Relaxed structures: amorphous Al37Nb34Hf29 oxide

A learned potential made each cell by melting and quenching, and DFT then relaxed it at 0 K.

A cell of the glass, with its volume free (Al13Hf10Nb11O67), relaxed in r2SCAN+rVV10:
101
Lattice="10.9152 0 0 0 10.9152 0 0 0 10.9152" pbc="T T T"
O 10.738 0.439 0.207
O 7.785 4.956 0.244
O 7.864 0.395 0.316
O 5.476 9.437 0.329
O 2.008 5.448 0.356
O 8.98 2.78 0.525
O 3.675 0.441 0.592
O 4.084 7.145 0.594
Nb 1.568 0.758 0.813
O 9.488 6.743 0.806
Hf 0.189 5.357 1.118
Nb 7.257 9.831 1.132
O 5.613 5.114 1.484
Al 8.325 3.936 1.625
O 7.111 7.602 1.626
Hf 2.295 8.011 1.58
Al 4.43 10.358 1.835
O 1.448 2.022 1.967
Nb 5.341 6.836 1.97
O 1.915 10.048 1.964
O 0.527 7.17 2.05
O 9.7 4.581 2.479
O 4.163 8.681 2.527
O 8.654 9.508 2.52
O 6.091 10.605 2.496
Hf 9.225 7.526 2.725
O 7.262 3.265 2.792
O 3.26 6.462 2.782
O 1.219 4.633 2.866
O 3.87 0.138 3.504
Al 2.052 10.499 3.805
O 8.206 6.336 3.902
O 5.423 6.923 3.948
O 0.273 0.045 4.006
Nb 2.44 5.427 4.121
O 2.115 8.729 4.104
O 7.548 0.911 4.247
O 10.222 8.356 4.207
Al 3.833 7.985 4.259
Hf 10.608 4.258 4.386
Nb 7.292 2.743 4.532
Nb 5.591 0.084 4.557
Hf 9.377 10.286 4.576
O 5.388 2.093 4.78
O 0.626 2.672 4.751
O 3.319 4.005 4.859
O 0.678 5.996 4.866
Al 6.771 6.155 4.866
O 7.102 9.592 4.915
O 6.225 4.481 5.148
O 8.867 3.526 5.186
O 4.579 9.226 5.303
O 2.952 6.827 5.37
O 2.167 0.132 5.589
Al 0.606 1.103 5.575
Al 4.778 3.56 5.601
Hf 0.85 7.95 5.588
O 9.658 0.977 5.808
O 6.893 7.124 6.329
O 10.325 9.478 6.282
O 5.424 0.154 6.471
Nb 6.41 8.887 6.609
O 10.79 4.326 6.703
O 7.409 2.192 6.882
O 10.41 7.022 6.953
Hf 3.44 10.227 7.038
Hf 9.534 2.558 7.122
O 0.537 1.746 7.328
O 4.818 3.378 7.329
O 1.958 8.707 7.254
O 7.738 9.555 7.698
O 3.237 1.176 7.848
O 4.995 8.718 7.834
Hf 9.528 8.654 7.914
Nb 6.092 2.393 8.212
O 8.857 4.329 8.173
Nb 10.477 5.47 8.158
Al 1.884 2.194 8.325
O 1.958 3.95 8.485
O 3.585 6.725 8.828
O 1.051 6.469 8.945
O 8.965 6.82 8.893
Al 1.452 8.239 8.953
O 9.175 2.001 9.083
O 3.436 9.997 9.118
O 10.87 9.112 9.154
O 5.424 1.108 9.335
O 6.81 3.535 9.539
Nb 2.812 5.211 9.588
Al 3.721 0.73 9.709
Hf 4.395 8.311 9.795
Al 8.737 3.714 9.866
O 2.127 1.627 9.998
O 6.192 6.589 10.035
O 4.362 4.333 10.088
O 10.351 4.686 10.133
O 8.036 8.841 10.442
Nb 8.025 7.005 10.5
O 2.278 8.405 10.531
Al 5.977 4.828 10.591
Al 9.296 1.237 10.677

A cell of the glass, with its volume free (Al12Hf10Nb12O68), relaxed in r2SCAN+rVV10:
102
Lattice="10.8641 0 0 0 10.8641 0 0 0 10.8641" pbc="T T T"
Nb 4.745 7.19 0.04
Hf 7.046 10.585 0.01
O 8.443 8.918 0.091
Nb 8.04 2.736 0.319
O 1.804 3.42 0.445
O 3.754 8.713 0.384
O 2.454 0.078 0.822
O 3.336 5.959 0.784
O 0.026 1.444 1.034
O 10.506 7.082 1.235
Al 9.452 8.514 1.471
O 6.072 9.629 1.573
O 4.385 1.66 1.729
O 9.34 3.507 1.71
O 5.454 6.704 1.755
O 10.735 9.667 1.787
O 8.117 0.113 1.895
Hf 4.26 10.468 1.859
Nb 0.958 0.237 2.027
Al 2.319 3.462 2.122
O 7.092 2.7 2.171
O 1.589 4.974 2.583
O 8.169 8.237 2.68
O 3.88 4.04 2.814
Hf 3.507 6.058 2.789
O 1.727 2.094 3.013
Hf 0.182 6.232 3.122
O 2.748 9.916 3.055
O 8.955 5.713 3.246
Nb 7.265 10.034 3.227
Hf 5.359 2.749 3.253
Nb 8.37 3.887 3.272
Hf 6.81 6.758 3.331
O 2.023 7.308 3.438
O 6.582 4.674 3.499
O 5.751 0.428 3.673
O 5.955 8.611 3.865
O 0.656 0.118 4.014
O 10.546 8.043 4.007
O 4.813 6.545 4.234
Hf 1.571 9.042 4.504
O 3.89 1.868 4.619
Nb 2.018 1.407 4.847
O 8.841 2.975 4.806
O 8.308 9.927 4.824
O 0.375 5.355 4.97
O 6.23 2.582 5.16
Al 4.941 8.102 5.239
O 7.599 7.022 5.254
Nb 9.28 8.275 5.47
O 2.565 10.615 5.516
Nb 5.407 0.872 5.743
O 3.185 8.334 5.793
O 5.171 9.814 6.003
O 0.091 9.306 6.071
Al 7.75 2.776 6.248
O 1.547 2.153 6.436
O 9.916 6.913 6.517
Al 6.811 6.137 6.592
O 7.172 0.915 6.666
O 2.549 5.498 6.734
O 5.292 7.04 6.696
O 7.312 4.455 6.808
Nb 0.646 5.769 6.756
Al 3.538 10.078 6.925
O 4.213 0.997 7.128
O 8.447 8.807 7.258
Hf 3.382 7.085 7.522
O 1.359 7.572 7.615
Al 8.034 10.505 7.554
O 8.721 2.659 7.761
O 10.493 4.702 7.827
O 2.046 10.706 7.947
O 9.708 0.051 8.016
O 7.608 6.471 8.111
Hf 0.351 9.421 8.108
Al 2.099 1.824 8.182
O 3.839 9.052 8.41
O 2.462 3.566 8.574
Hf 8.587 4.628 8.617
Al 9.687 1.653 8.835
O 7.178 9.872 8.977
O 0.578 1.759 9.152
Nb 8.152 7.965 9.181
O 10.145 8.1 9.243
O 4.014 6.222 9.27
O 3.225 1.303 9.552
Nb 2.992 10.219 9.811
O 1.206 5.748 9.943
O 1.358 9.375 9.938
Nb 2.853 4.654 9.973
O 9.028 6.148 10.004
O 9.718 3.303 10.053
O 6.372 7.594 10.107
O 8.646 1.093 10.238
O 7.317 4.047 10.158
Al 10.675 6.69 10.354
O 4.305 3.603 10.583
Al 4.592 1.854 10.733
Al 0.382 2.648 10.68
O 4.838 10.816 10.664
O 6.396 1.708 10.79

A cell of the glass, with its volume free (Al13Hf10Nb11O67), relaxed in r2SCAN+rVV10:
101
Lattice="10.95 0 0 0 10.95 0 0 0 10.95" pbc="T T T"
Nb 9.669 0.305 0.082
O 0.736 4.24 0.123
O 8.384 7.096 0.349
O 1.624 1.303 0.467
O 7.72 0.687 0.571
O 5.63 5.578 0.563
Nb 10.064 6.124 0.725
O 1.781 8.894 0.83
O 6.819 2.786 1.293
Nb 5.066 3.926 1.345
O 1.114 6.396 1.253
O 6.332 9.032 1.326
O 3.675 10.846 1.369
Hf 2.113 4.699 1.626
Hf 5.026 7.384 1.646
O 10.533 10.715 1.59
Hf 1.648 10.731 1.821
O 10.252 7.797 2.034
O 9.81 4.998 2.13
O 3.41 3.133 2.156
Al 1.134 7.877 2.245
O 3.796 5.705 2.39
Nb 7.646 1.572 2.603
O 9.355 2.25 2.62
O 6.009 0.357 2.709
O 3.708 8.534 2.819
Al 6.951 9.661 2.931
O 8.423 10.687 3
O 1.065 3.597 3.117
O 5.727 3.957 3.082
O 6.094 6.631 3.103
Al 10.236 3.665 3.199
O 0.927 9.44 3.231
O 2.421 0.712 3.45
Hf 9.838 9.183 3.405
Hf 4.261 10.565 3.461
O 8.012 8.312 3.591
Al 4.987 5.355 3.912
O 1.557 7.135 3.876
Hf 2.76 2.6 4.068
O 5.79 9.314 4.256
Al 3.047 8 4.442
O 7.383 1.819 4.508
O 9.289 3.928 4.653
O 4.499 1.408 4.776
O 3.758 4.311 4.815
Hf 6.713 7.458 4.872
O 4.279 6.786 4.972
O 10.227 8.297 5.223
O 3.268 9.629 5.166
O 6.28 5.387 5.265
Al 0.634 7.086 5.549
O 8.48 6.363 5.621
Nb 7.942 4.538 5.737
Nb 6.085 1.547 5.835
O 1.846 2.739 5.775
O 1.264 5.347 5.775
Nb 3.019 5.57 6.102
O 2.307 7.59 6.236
O 7.379 8.463 6.524
O 6.392 3.148 6.579
O 0.132 0.381 6.792
Al 9.127 7.667 6.761
O 6.378 0.133 7.015
O 3.033 0.367 7.149
Nb 3 9.508 7.144
O 10.769 6.877 7.18
Hf 1.437 1.716 7.323
O 8.627 4.247 7.441
O 4.675 8.822 7.488
Al 6.355 9.392 7.614
O 3.513 5.193 7.829
O 9.43 9.008 8.035
O 1.2 9.08 8.026
Al 10.738 10.153 7.982
O 8.28 6.695 8.32
O 0.18 2.907 8.433
Al 0.747 7.394 8.568
O 6.067 5.345 8.998
Nb 7.768 4.564 9.111
O 2.396 1.95 9.195
O 2.327 7.109 9.318
O 6.809 8.925 9.278
O 10.762 0.042 9.539
O 7.312 2.827 9.511
O 3.154 10.017 9.532
Nb 8.619 7.933 9.637
Hf 4.197 5.856 9.676
O 10.55 7.34 9.946
O 5.668 0.283 10.183
Nb 0.69 2.624 10.172
O 9.118 4.925 10.367
Al 2.766 8.521 10.358
Hf 3.618 0.801 10.475
Al 6.491 1.829 10.701
O 4.267 7.644 10.726
O 8.63 9.672 10.651
Al 6.781 9.976 10.791
O 9.916 2.17 10.867
O 4.82 2.505 10.875
O 3.352 4.63 10.944

A cell of the glass, with its volume free (Al12Hf9Nb12O66), relaxed in r2SCAN+rVV10:
99
Lattice="10.814 0 0 0 10.814 0 0 0 10.814" pbc="T T T"
Nb 4.949 10.217 0.035
O 1.918 5.479 0.155
O 3.723 0.684 0.303
O 10.263 5.137 0.517
Al 3.345 6.514 0.643
O 0.096 2.232 0.684
O 2.678 3.076 0.689
Al 0.441 0.498 0.777
O 10.782 7.806 0.847
Al 9.292 8.745 0.821
O 9.72 10.45 1.031
Hf 8.402 4.688 1.273
Hf 0.983 4.073 1.511
O 2.617 7.855 1.452
O 4.011 5.287 1.712
O 5.409 9.625 1.718
Al 3.016 1.686 1.757
O 1.727 0.429 2.023
O 7.325 0.578 2.144
Nb 0.971 7.785 2.447
O 7.185 3.525 2.511
O 8.588 8.598 2.452
O 9.936 3.963 2.649
O 7.746 6.148 2.604
O 4.36 1.155 2.758
O 1.532 5.641 2.945
Nb 8.772 10.59 2.893
O 0.157 9.422 3.033
O 2.273 2.964 3.073
Nb 5.701 0.058 3.339
O 9.87 1.132 3.484
O 10.436 6.913 3.544
Hf 3.518 5.177 3.633
Al 1.545 10.346 3.58
Al 9.764 2.786 3.964
O 4.679 3.668 4.026
Nb 8.428 7.174 3.953
O 2.321 8.765 3.983
Nb 6.494 3.274 4.169
O 7.623 10.088 4.336
O 4.462 6.72 4.437
O 4.84 9.678 4.419
O 6.283 1.465 4.568
O 1.528 0.728 4.814
O 0.368 3.288 4.816
Al 3.814 8.326 4.827
Hf 0.33 5.374 4.854
Nb 2.286 2.392 5.028
O 8.392 3.08 5.034
O 9.035 5.723 5.014
O 7.006 7.693 5.182
O 2.358 4.818 5.335
O 6.603 4.764 5.453
O 9.413 8.443 5.636
O 3.875 1.667 5.657
O 0.664 6.933 6.151
Hf 7.573 9.441 6.307
Hf 5.661 6.478 6.395
O 8.548 0.437 6.551
Nb 8.279 4.371 6.589
O 4.142 8.05 6.552
O 10.171 4.506 6.716
O 2.024 2.939 6.885
Al 4.657 0.868 7.011
O 5.844 10.285 6.952
O 4.451 5.218 7.056
Nb 10.476 8.051 7.187
Al 2.935 4.477 7.279
O 7.485 5.947 7.431
O 0.507 9.824 7.408
O 10.722 1.804 7.482
Al 0.506 3.504 7.654
O 3.455 10.493 7.691
Al 4.784 9.097 7.82
Nb 9.776 0.339 7.874
O 5.53 1.933 8.03
O 7.912 3.24 7.962
O 1.471 5.135 8.03
O 6.241 7.954 8.044
O 8.803 9.116 7.959
O 9.669 6.771 8.575
O 3.436 3.665 8.858
O 1.185 7.79 8.873
Hf 2.032 9.608 8.863
Nb 7.773 7.134 9.125
O 10.677 3.777 9.272
O 9.006 1.164 9.416
Hf 6.851 2.133 9.415
Hf 0.481 5.846 9.582
O 4.065 8.993 9.568
O 0.975 10.7 10.033
O 6.382 0.23 10.073
O 4.351 6 10.12
Al 9.772 2.615 10.198
O 7.614 5.83 10.37
O 8.134 8.434 10.41
Nb 4.034 4.135 10.461
O 5.624 3.205 10.582
O 8.243 3.159 10.808

A cell of the glass, with its volume free (Al13Hf10Nb11O67), relaxed in r2SCAN+rVV10:
101
Lattice="10.7155 0 0 0 10.7155 0 0 0 10.7155" pbc="T T T"
O 6.26 8.474 0.142
Al 9.325 7.143 0.173
O 1.039 3.27 0.433
O 1.13 9.484 0.519
Hf 3.413 6.264 0.605
Hf 5.97 0.001 0.663
O 7.843 6.344 0.73
O 6.343 3.722 0.815
O 3.619 4.078 0.894
O 8.973 3.414 1.132
O 10.041 0.872 1.359
O 3.581 10.073 1.415
Al 7.7 4.684 1.504
O 9.631 8.259 1.551
O 1.854 5.857 1.696
Al 4.876 3.229 1.786
O 4.964 1.455 1.882
Nb 6.431 7.569 1.869
Nb 0.046 9.847 1.91
O 4.669 7.095 1.975
O 7.457 0.852 2.331
Hf 1.584 3.984 2.318
O 6.025 9.551 2.398
O 6.782 5.778 2.692
O 1.487 0.358 2.761
Nb 3.304 0.562 2.799
Hf 9.203 2.114 2.801
O 3.036 2.612 2.899
O 0.112 3.094 3.287
O 7.904 3.664 3.266
O 5.004 4.269 3.281
O 7.576 8.17 3.419
O 0.741 8.623 3.401
O 10.702 5.951 3.634
O 9.353 9.821 3.642
Nb 7.456 10.244 3.658
Hf 9.52 7.703 4.024
O 2.5 4.703 4.134
O 3.379 9.823 4.22
Nb 6.805 4.667 4.32
O 8.556 1.3 4.572
O 8.268 6.045 4.72
Al 1.885 8.896 4.657
O 3.888 1.403 4.769
Nb 4.055 3.365 4.757
Nb 1.232 5.859 4.953
O 5.885 3.059 5.103
O 2.633 7.336 5.115
O 5.558 7.01 5.191
O 6.415 10.328 5.227
O 0.114 7.459 5.7
O 8.511 8.236 6.033
Nb 3.603 0.032 6.083
Al 4.104 7.474 6.071
O 1.744 9.951 6.088
Al 8.921 1.649 6.206
O 0.743 4.659 6.24
Nb 7.146 6.917 6.228
O 3.854 4.317 6.333
O 6.805 4.96 6.292
O 10.697 1.696 6.593
O 8.857 3.363 6.68
O 4.388 9.12 6.692
Al 10.6 3.415 7.047
Al 6.486 10.582 6.963
O 8.029 0.661 7.324
O 5.025 0.802 7.281
O 2.646 1.282 7.274
O 8.783 5.968 7.597
Nb 9.947 7.514 7.551
O 10.213 9.473 7.61
Al 7.807 4.35 7.75
O 3.878 6.824 7.657
Hf 0.843 0.214 7.752
O 6.425 7.02 7.908
O 0.728 6.719 8.177
Hf 4.338 4.974 8.301
O 6.718 9.462 8.288
O 6.173 4.109 8.518
O 0.217 3.72 8.742
O 3.668 3.11 8.843
Nb 3.853 1.132 9.009
Hf 8.555 10.108 8.968
O 2.319 10.348 8.998
Hf 5.146 8.055 9.128
O 10.2 0.853 9.218
O 8.303 3.269 9.306
Al 0.747 5.367 9.335
O 9.131 8.144 9.391
O 2.473 5.111 9.613
O 4.58 10.125 9.824
O 5.636 1.631 9.912
Al 6.612 3.087 9.887
O 4.982 6.098 9.922
O 3.277 7.955 10.229
Hf 9.99 2.581 10.309
Al 2.639 3.351 10.31
O 10.364 5.839 10.532
O 7.774 0.131 10.562
O 2.889 1.559 10.559
Al 2.797 9.605 10.571

A cell of the glass, with its volume free (Al12Hf10Nb12O68), relaxed in r2SCAN+rVV10:
102
Lattice="11.0496 0 0 0 11.0496 0 0 0 11.0496" pbc="T T T"
O 11.037 4.583 0.051
O 7.205 2.446 0.223
Hf 9.471 5.789 0.199
Al 10.914 8.462 0.236
O 10.025 9.973 0.263
O 9.965 1.722 0.432
O 7.382 8.421 0.385
O 3.041 4.122 0.521
Al 2.955 2.092 0.608
O 1.21 2.433 0.611
O 1.342 9.301 0.57
Nb 0.461 0.356 0.707
O 5.677 4.854 0.733
O 3.589 7.628 0.936
Al 8.291 9.918 0.886
O 2.452 0.377 0.973
Nb 3.242 9.435 0.992
Al 1.382 4.246 1.171
O 4.582 2.179 1.329
O 10.177 7.3 1.381
O 8.436 4.662 1.506
Hf 8.501 2.275 1.748
O 8.207 0.322 1.992
O 1.75 5.915 1.997
Al 6.744 4.671 2.126
O 0.2 0.045 2.482
O 8.764 9.115 2.52
O 6.791 3.014 2.792
O 3.653 9.528 2.761
Al 5.323 2.064 2.897
O 1.01 3.806 2.929
Al 9.698 7.728 3.146
O 5.817 0.385 3.152
O 9.662 1.8 3.415
O 6.185 5.594 3.494
Hf 9.502 10.718 3.491
Nb 1.525 5.656 3.775
O 10.733 6.285 3.804
O 5.851 8.362 3.906
O 8.483 6.764 4.092
Nb 4.978 10.14 4.071
O 4.211 2.53 4.185
O 10.509 8.941 4.312
Hf 0.056 2.782 4.36
O 3.263 5.367 4.576
Nb 6.536 6.91 4.812
O 3.583 11.046 4.805
O 1.726 7.363 4.912
O 9.376 3.764 4.986
O 1.294 1.539 5.101
Al 4.217 3.978 5.208
O 8.581 10.782 5.249
Nb 9.589 5.527 5.312
Al 3.035 1.574 5.451
O 0.693 4.5 5.505
O 4.991 6.565 5.948
O 5.879 10.374 5.905
O 7.309 8.119 6.144
O 3.02 3.211 6.239
O 5.62 4.023 6.216
Nb 3.151 7.044 6.166
Hf 0.125 8.642 6.202
O 7.964 5.658 6.261
O 3.687 8.814 6.359
Nb 7.757 10.028 6.708
O 10.344 6.649 6.784
O 0.772 10.387 6.949
Al 4.439 10.279 6.984
O 3.391 0.709 7.098
Al 1.656 3.965 7.064
O 9.47 8.985 7.142
O 2.579 5.587 7.294
O 1.586 7.835 7.501
O 7.855 0.419 7.793
Hf 8.39 7.114 7.789
Nb 5.932 4.657 7.948
O 1.256 2.388 7.972
Nb 1.67 0.435 8.145
O 6.542 6.331 8.157
O 0.55 4.628 8.445
O 5.194 10.087 8.54
O 7.483 8.776 8.579
Nb 1.093 6.446 8.731
O 6.935 3.497 8.928
O 9.408 2.577 9.006
O 2.756 10.472 9.223
O 4.575 4.594 9.323
O 5.773 1.387 9.404
Hf 7.797 1.434 9.544
O 8.774 6.084 9.487
Al 4.381 0.267 9.618
O 0.517 0.734 9.7
Hf 0.072 2.832 9.704
O 2.42 6.335 9.913
O 10.954 7.404 9.889
O 3.558 1.856 10.037
O 5.23 7.43 10.047
Nb 6.275 8.959 10.021
O 7.522 10.728 10.513
Hf 5.328 3.011 10.552
Hf 4.126 5.946 10.98
O 4.735 10.133 11.035
